Relaxed surfaces of SrGdBi (I4/mmm)

Miller indices refer to the conventional cell with roughly a = 4.7 Å, c = 17.6 Å. A slab's termination, or an adsorbate's site, needn't be the most stable one. Unless it was free, the lattice is the bulk crystal's, which may come from another functional.

A (001) slab (4 Bi, 4 Gd and 4 Sr atoms, net moment 30.3 μB), relaxed in LDA:
12
Lattice="4.6803 0 0 0 4.6803 0 0 0 30.3502" pbc="T T F"
Sr 0 0 7.759
Bi 2.34 2.34 8.473
Gd 2.34 0 10.77
Gd 0 2.34 10.77
Bi 2.34 2.34 13.078
Sr 0 0 13.865
Sr 2.34 2.34 16.486
Bi 0 0 17.272
Gd 2.34 0 19.58
Gd 0 2.34 19.58
Bi 0 0 21.878
Sr 2.34 2.34 22.591

A (001) slab with Sr2 beyond the crystal's formula (4 Bi, 4 Gd and 6 Sr atoms, net moment 30.7 μB), relaxed in LDA:
14
Lattice="4.6803 0 0 0 9.3605 0 0 0 26.8238" pbc="T T F"
Sr 0 0 7.843
Sr 2.34 2.374 10.312
Sr 2.34 6.987 10.312
Bi 0 4.68 11.137
Bi 0 0 11.157
Gd 2.34 0 13.436
Gd 0 2.34 13.412
Gd 2.34 4.68 13.388
Gd 0 7.02 13.412
Bi 0 0 15.687
Bi 0 4.68 15.667
Sr 2.34 2.307 16.511
Sr 2.34 7.054 16.511
Sr 0 4.68 18.981

A (001) slab with Bi2Sr4 beyond the crystal's formula (6 Bi, 4 Gd and 8 Sr atoms, net moment 30.1 μB), relaxed in LDA:
18
Lattice="4.6803 0 0 0 9.3605 0 0 0 28.3838" pbc="T T F"
Bi 0 0 7.934
Sr 2.34 2.18 8.343
Sr 2.34 7.18 8.343
Sr 0 4.68 11.036
Sr 0 0 11.154
Bi 2.34 2.36 11.925
Bi 2.34 7 11.925
Gd 2.34 0 14.192
Gd 0 2.379 14.192
Gd 2.34 4.68 14.192
Gd 0 6.981 14.192
Bi 2.34 2.36 16.458
Bi 2.34 7 16.458
Sr 0 0 17.229
Sr 0 4.68 17.348
Sr 2.34 2.18 20.04
Sr 2.34 7.18 20.04
Bi 0 0 20.45

A (001) slab with Bi2Gd4 beyond the crystal's formula (8 Bi, 10 Gd and 6 Sr atoms, net moment 75.2 μB), relaxed in LDA:
24
Lattice="4.6803 0 0 0 9.3605 0 0 0 30.3502" pbc="T T F"
Sr 0 4.681 7.77
Gd 0 0.001 8.154
Bi 2.34 7.091 8.449
Bi 2.34 2.27 8.452
Gd 2.34 4.684 10.739
Gd 0 2.38 10.757
Gd 0 6.983 10.755
Gd 2.34 9.358 10.795
Bi 2.34 2.35 13.078
Bi 2.34 7.011 13.081
Sr 0 0 13.87
Sr 0 4.681 13.869
Sr 2.34 2.34 16.481
Sr 2.34 7.021 16.48
Bi 0 0.009 17.269
Bi 0 4.671 17.272
Gd 2.34 0.038 19.596
Gd 0 2.337 19.611
Gd 2.34 4.641 19.593
Gd 0 7.023 19.555
Bi 0 4.75 21.898
Bi 0 9.29 21.901
Gd 2.34 7.02 22.197
Sr 2.34 2.34 22.58
